Relaxed structures from a DFT study of MoO2Cl adsorbed on Mo(110) precovered with 8.0 O per nm²

They can include metastable forms and reference structures, such as a clean host or a free molecule. Learned potentials proposed many of the starting structures, and made any amorphous part.

A slab (ClMo65O11), relaxed in rev-vdW-DF2 with the first 32 atoms held:
77
Lattice="10.9074 0 0 -3.6358 10.2836 0 0 0 22.5" pbc="T T F"
Mo 0 0 6
Mo 2.727 0 6
Mo 5.454 0 6
Mo 8.181 0 6
Mo -0.909 2.571 6
Mo 1.818 2.571 6
Mo 4.545 2.571 6
Mo 7.272 2.571 6
Mo -1.818 5.142 6
Mo 0.909 5.142 6
Mo 3.636 5.142 6
Mo 6.363 5.142 6
Mo -2.727 7.713 6
Mo 0 7.713 6
Mo 2.727 7.713 6
Mo 5.454 7.713 6
Mo 0.909 1.285 8.226
Mo 3.636 1.285 8.226
Mo 6.363 1.285 8.226
Mo 9.089 1.285 8.226
Mo 0 3.856 8.226
Mo 2.727 3.856 8.226
Mo 5.454 3.856 8.226
Mo 8.181 3.856 8.226
Mo -0.909 6.427 8.226
Mo 1.818 6.427 8.226
Mo 4.545 6.427 8.226
Mo 7.272 6.427 8.226
Mo -1.818 8.998 8.226
Mo 0.909 8.998 8.226
Mo 3.636 8.998 8.226
Mo 6.363 8.998 8.226
Mo 0 0.025 10.415
Mo 5.438 0.007 10.434
Mo 8.159 0.001 10.445
Mo 3.617 5.134 10.43
Mo 1.816 2.572 10.489
Mo 4.543 2.563 10.464
Mo 7.241 2.583 10.494
Mo 9.972 2.579 10.49
Mo 0.887 5.158 10.496
Mo 6.32 5.175 10.504
Mo 9.045 5.176 10.49
Mo -0.008 7.73 10.478
Mo 2.736 7.724 10.451
Mo 5.449 7.732 10.471
Mo 8.155 7.746 10.453
Mo -0.909 10.28 10.466
Mo -1.891 9.138 12.636
Mo 6.3 9.075 12.602
Mo 3.703 1.258 12.742
Mo 6.432 1.329 12.664
Mo 0.909 1.353 12.659
Mo 9.143 1.358 12.661
Mo 2.664 3.816 12.658
Mo -0.117 3.91 12.741
Mo 5.306 3.909 12.732
Mo 8.098 3.987 12.732
Mo 1.743 6.351 12.659
Mo 4.352 6.421 12.688
Mo -1.114 6.51 12.722
Mo 0.905 8.931 12.665
Mo 3.553 9.08 12.697
Mo 7.199 6.543 12.783
O 7.801 2.266 13.845
O 0.399 7.319 13.825
O -0.452 9.87 13.846
O -0.382 2.228 13.902
O 2.324 2.208 13.865
O 5.086 2.245 13.885
O 1.39 4.772 13.875
O -1.403 4.885 13.93
O 6.694 4.92 13.889
O 6.849 8.017 14.38
O 4.33 6.258 14.725
Mo 4.983 7.938 14.728
Cl 3.281 9.488 15.24

A slab (ClMo65O11), relaxed in rev-vdW-DF2 with the first 32 atoms held:
77
Lattice="10.9074 0 0 -3.6358 10.2836 0 0 0 22.5" pbc="T T F"
Mo 0 0 6
Mo 2.727 0 6
Mo 5.454 0 6
Mo 8.181 0 6
Mo -0.909 2.571 6
Mo 1.818 2.571 6
Mo 4.545 2.571 6
Mo 7.272 2.571 6
Mo -1.818 5.142 6
Mo 0.909 5.142 6
Mo 3.636 5.142 6
Mo 6.363 5.142 6
Mo -2.727 7.713 6
Mo 0 7.713 6
Mo 2.727 7.713 6
Mo 5.454 7.713 6
Mo 0.909 1.285 8.226
Mo 3.636 1.285 8.226
Mo 6.363 1.285 8.226
Mo 9.089 1.285 8.226
Mo 0 3.856 8.226
Mo 2.727 3.856 8.226
Mo 5.454 3.856 8.226
Mo 8.181 3.856 8.226
Mo -0.909 6.427 8.226
Mo 1.818 6.427 8.226
Mo 4.545 6.427 8.226
Mo 7.272 6.427 8.226
Mo -1.818 8.998 8.226
Mo 0.909 8.998 8.226
Mo 3.636 8.998 8.226
Mo 6.363 8.998 8.226
Mo 0.023 0.027 10.435
Mo 5.437 0.008 10.431
Mo 3.624 5.133 10.425
Mo 2.737 7.717 10.445
Mo 8.144 7.732 10.447
Mo 2.712 0.009 10.484
Mo 1.835 2.573 10.474
Mo 4.547 2.562 10.464
Mo 7.22 2.593 10.476
Mo 9.987 2.571 10.468
Mo 0.891 5.15 10.498
Mo 6.326 5.165 10.507
Mo 9.043 5.172 10.477
Mo -0.014 7.733 10.483
Mo 5.454 7.712 10.464
Mo 4.554 10.278 10.483
Mo 9.071 1.34 12.564
Mo 2.692 3.819 12.638
Mo -1.831 9.061 12.626
Mo 3.68 1.272 12.734
Mo 6.402 1.3 12.667
Mo -0.063 3.9 12.655
Mo 5.328 3.907 12.725
Mo 8.166 3.913 12.739
Mo 1.774 6.366 12.666
Mo 4.37 6.426 12.681
Mo -1.119 6.542 12.7
Mo 0.925 8.937 12.666
Mo 6.343 9.038 12.665
Mo 3.548 9.051 12.705
Mo 0.846 1.377 12.803
Mo 7.223 6.518 12.8
O 7.807 2.232 13.84
O 1.378 4.752 13.833
O 0.443 7.318 13.826
O -0.459 9.879 13.842
O 10.368 0.442 13.875
O 2.284 2.237 13.883
O 5.086 2.227 13.882
O -1.334 4.86 13.877
O 6.744 4.881 13.88
O 6.862 7.895 14.418
O 4.319 6.197 14.718
Mo 4.996 7.87 14.748
Cl 3.371 9.503 15.241

A slab (ClMo65O11), relaxed in rev-vdW-DF2 with the first 32 atoms held:
77
Lattice="10.9074 0 0 -3.6358 10.2836 0 0 0 22.5" pbc="T T F"
Mo 0 0 6
Mo 2.727 0 6
Mo 5.454 0 6
Mo 8.181 0 6
Mo -0.909 2.571 6
Mo 1.818 2.571 6
Mo 4.545 2.571 6
Mo 7.272 2.571 6
Mo -1.818 5.142 6
Mo 0.909 5.142 6
Mo 3.636 5.142 6
Mo 6.363 5.142 6
Mo -2.727 7.713 6
Mo 0 7.713 6
Mo 2.727 7.713 6
Mo 5.454 7.713 6
Mo 0.909 1.285 8.226
Mo 3.636 1.285 8.226
Mo 6.363 1.285 8.226
Mo 9.089 1.285 8.226
Mo 0 3.856 8.226
Mo 2.727 3.856 8.226
Mo 5.454 3.856 8.226
Mo 8.181 3.856 8.226
Mo -0.909 6.427 8.226
Mo 1.818 6.427 8.226
Mo 4.545 6.427 8.226
Mo 7.272 6.427 8.226
Mo -1.818 8.998 8.226
Mo 0.909 8.998 8.226
Mo 3.636 8.998 8.226
Mo 6.363 8.998 8.226
Mo 2.713 0.002 10.439
Mo 8.149 7.701 10.425
Mo 5.44 0 10.457
Mo 10.892 0.007 10.454
Mo -0.908 2.573 10.481
Mo 1.806 2.586 10.482
Mo 4.537 2.613 10.452
Mo 7.281 2.565 10.482
Mo -1.803 5.122 10.494
Mo 0.894 5.172 10.464
Mo 3.596 5.169 10.499
Mo 6.366 5.157 10.468
Mo 0.011 7.707 10.459
Mo 2.722 7.725 10.479
Mo 5.411 7.745 10.471
Mo 4.541 10.28 10.462
Mo 6.347 1.316 12.648
Mo 5.388 3.9 12.626
Mo 7.214 6.464 12.553
Mo -1.813 8.967 12.555
Mo 0.856 1.323 12.726
Mo 3.681 1.331 12.671
Mo 9.058 1.292 12.716
Mo -0.033 3.821 12.715
Mo -0.988 6.454 12.685
Mo 1.731 6.505 12.736
Mo 6.367 9.011 12.733
Mo 0.83 9.074 12.711
Mo 3.56 9.096 12.712
Mo 2.568 3.859 12.758
Mo 8.021 3.884 12.845
Mo 4.518 6.428 12.759
O 5.074 2.269 13.841
O 7.695 2.241 13.896
O -0.476 2.285 13.921
O 4.035 4.765 13.857
O 0.387 5.48 13.863
O 8.489 5.525 13.855
O 5.968 7.336 13.871
O 3.114 7.43 13.868
O 5.016 9.929 13.902
O -2.918 9.95 14.046
O 2.323 2.006 14.104
Mo -0.927 10.245 14.517
Cl 0.887 9.058 15.352

A slab (ClMo65O11), relaxed in rev-vdW-DF2 with the first 32 atoms held:
77
Lattice="10.9074 0 0 -3.6358 10.2836 0 0 0 22.5" pbc="T T F"
Mo 0 0 6
Mo 2.727 0 6
Mo 5.454 0 6
Mo 8.181 0 6
Mo -0.909 2.571 6
Mo 1.818 2.571 6
Mo 4.545 2.571 6
Mo 7.272 2.571 6
Mo -1.818 5.142 6
Mo 0.909 5.142 6
Mo 3.636 5.142 6
Mo 6.363 5.142 6
Mo -2.727 7.713 6
Mo 0 7.713 6
Mo 2.727 7.713 6
Mo 5.454 7.713 6
Mo 0.909 1.285 8.226
Mo 3.636 1.285 8.226
Mo 6.363 1.285 8.226
Mo 9.089 1.285 8.226
Mo 0 3.856 8.226
Mo 2.727 3.856 8.226
Mo 5.454 3.856 8.226
Mo 8.181 3.856 8.226
Mo -0.909 6.427 8.226
Mo 1.818 6.427 8.226
Mo 4.545 6.427 8.226
Mo 7.272 6.427 8.226
Mo -1.818 8.998 8.226
Mo 0.909 8.998 8.226
Mo 3.636 8.998 8.226
Mo 6.363 8.998 8.226
Mo 0.02 0.015 10.448
Mo -2.717 7.721 10.444
Mo 5.444 7.727 10.437
Mo 8.181 0.012 10.466
Mo 1.812 2.571 10.467
Mo 4.575 2.552 10.472
Mo 7.26 2.564 10.488
Mo 9.969 2.589 10.47
Mo 3.631 5.116 10.47
Mo 9.077 5.14 10.47
Mo 0.872 5.172 10.471
Mo 6.364 5.151 10.48
Mo -0.013 7.713 10.476
Mo 2.734 7.72 10.451
Mo -0.881 10.257 10.473
Mo 1.815 10.275 10.464
Mo 0.925 1.302 12.584
Mo 2.713 3.845 12.577
Mo 1.802 6.372 12.635
Mo 7.19 6.462 12.614
Mo 3.633 1.317 12.704
Mo 9.133 1.296 12.666
Mo -0.019 3.865 12.723
Mo 8.125 3.911 12.699
Mo 4.442 6.427 12.727
Mo -1.842 9.026 12.676
Mo 1.001 8.963 12.69
Mo 3.675 8.987 12.684
Mo 6.371 9.01 12.694
Mo 6.424 1.26 12.767
Mo 5.387 3.86 12.765
Mo -1.046 6.452 12.775
O 5.006 0.333 13.848
O 2.185 0.381 13.831
O 1.46 4.822 13.847
O 6.751 4.912 13.849
O -0.444 8.017 13.845
O -0.34 2.164 13.853
O 7.783 2.21 13.874
O 4.005 2.976 13.891
O -1.363 4.837 13.909
O 4.388 6.276 14.733
Mo 4.999 8.014 14.79
O 3.548 9.084 14.765
Cl 7.119 9.009 15.191

A slab (ClMo65O11), relaxed in rev-vdW-DF2 with the first 32 atoms held:
77
Lattice="10.9074 0 0 -3.6358 10.2836 0 0 0 22.5" pbc="T T F"
Mo 0 0 6
Mo 2.727 0 6
Mo 5.454 0 6
Mo 8.181 0 6
Mo -0.909 2.571 6
Mo 1.818 2.571 6
Mo 4.545 2.571 6
Mo 7.272 2.571 6
Mo -1.818 5.142 6
Mo 0.909 5.142 6
Mo 3.636 5.142 6
Mo 6.363 5.142 6
Mo -2.727 7.713 6
Mo 0 7.713 6
Mo 2.727 7.713 6
Mo 5.454 7.713 6
Mo 0.909 1.285 8.226
Mo 3.636 1.285 8.226
Mo 6.363 1.285 8.226
Mo 9.089 1.285 8.226
Mo 0 3.856 8.226
Mo 2.727 3.856 8.226
Mo 5.454 3.856 8.226
Mo 8.181 3.856 8.226
Mo -0.909 6.427 8.226
Mo 1.818 6.427 8.226
Mo 4.545 6.427 8.226
Mo 7.272 6.427 8.226
Mo -1.818 8.998 8.226
Mo 0.909 8.998 8.226
Mo 3.636 8.998 8.226
Mo 6.363 8.998 8.226
Mo 0.004 0.024 10.431
Mo 2.717 0.01 10.441
Mo 5.445 0.007 10.415
Mo 3.605 5.136 10.43
Mo 0.008 7.73 10.449
Mo 1.804 2.589 10.474
Mo 4.538 2.557 10.471
Mo 7.242 2.58 10.496
Mo 9.981 2.58 10.488
Mo 0.879 5.165 10.491
Mo 6.316 5.166 10.509
Mo 9.041 5.172 10.485
Mo 2.729 7.73 10.456
Mo 5.437 7.739 10.48
Mo 8.147 7.738 10.485
Mo 4.544 10.28 10.473
Mo 9.115 1.403 12.648
Mo 2.647 3.836 12.636
Mo 0.842 8.965 12.62
Mo -1.841 9.058 12.55
Mo 0.953 1.324 12.724
Mo 3.705 1.278 12.664
Mo 6.419 1.315 12.661
Mo -0.137 3.904 12.736
Mo 5.302 3.916 12.747
Mo 8.086 3.975 12.749
Mo 1.711 6.37 12.666
Mo 4.313 6.415 12.673
Mo -1.113 6.488 12.717
Mo 3.569 9.076 12.7
Mo 6.312 9.079 12.73
Mo 7.132 6.5 12.805
O 0.353 7.406 13.824
O -3.066 9.954 13.827
O -0.399 2.234 13.9
O 2.395 2.22 13.859
O 5.066 2.24 13.858
O 7.774 2.264 13.855
O 1.374 4.779 13.86
O -1.432 4.885 13.943
O 6.678 4.886 13.929
O 6.629 7.774 14.409
O 4.093 6.191 14.71
Mo 4.786 7.851 14.775
Cl 3.173 9.534 15.217

A slab (Mo64O9), relaxed in rev-vdW-DF2 with the first 32 atoms held:
73
Lattice="10.9074 0 0 -3.6358 10.2836 0 0 0 22.5" pbc="T T F"
Mo 0 0 6
Mo 2.727 0 6
Mo 5.454 0 6
Mo 8.181 0 6
Mo -0.909 2.571 6
Mo 1.818 2.571 6
Mo 4.545 2.571 6
Mo 7.272 2.571 6
Mo -1.818 5.142 6
Mo 0.909 5.142 6
Mo 3.636 5.142 6
Mo 6.363 5.142 6
Mo -2.727 7.713 6
Mo 0 7.713 6
Mo 2.727 7.713 6
Mo 5.454 7.713 6
Mo 0.909 1.285 8.226
Mo 3.636 1.285 8.226
Mo 6.363 1.285 8.226
Mo 9.089 1.285 8.226
Mo 0 3.856 8.226
Mo 2.727 3.856 8.226
Mo 5.454 3.856 8.226
Mo 8.181 3.856 8.226
Mo -0.909 6.427 8.226
Mo 1.818 6.427 8.226
Mo 4.545 6.427 8.226
Mo 7.272 6.427 8.226
Mo -1.818 8.998 8.226
Mo 0.909 8.998 8.226
Mo 3.636 8.998 8.226
Mo 6.363 8.998 8.226
Mo 5.426 0.013 10.43
Mo 3.639 5.155 10.448
Mo 2.724 7.738 10.436
Mo 5.46 7.701 10.447
Mo 8.151 7.723 10.431
Mo 0.001 0.001 10.464
Mo 2.706 0.013 10.488
Mo 8.175 -0.001 10.47
Mo 1.825 2.572 10.484
Mo 4.544 2.571 10.468
Mo 7.229 2.582 10.484
Mo 9.982 2.565 10.482
Mo 6.359 5.143 10.481
Mo 0.896 5.161 10.506
Mo 9.061 5.165 10.483
Mo -0.02 7.738 10.491
Mo 9.057 1.312 12.606
Mo 4.437 6.472 12.575
Mo 3.591 9.006 12.562
Mo 3.674 1.276 12.734
Mo 6.403 1.257 12.697
Mo -0.061 3.9 12.668
Mo 2.698 3.853 12.667
Mo 5.308 3.902 12.715
Mo 1.831 6.385 12.7
Mo 7.171 6.502 12.681
Mo -1.11 6.563 12.709
Mo -1.86 9.017 12.654
Mo 0.954 8.96 12.697
Mo 6.356 9.034 12.652
Mo 0.866 1.433 12.81
Mo 8.165 3.909 12.75
O 10.419 0.361 13.842
O 6.695 4.96 13.85
O 0.457 7.332 13.827
O -0.48 9.871 13.834
O 5.092 2.23 13.878
O 7.804 2.226 13.858
O 2.31 2.254 13.903
O 1.372 4.771 13.853
O -1.345 4.874 13.873
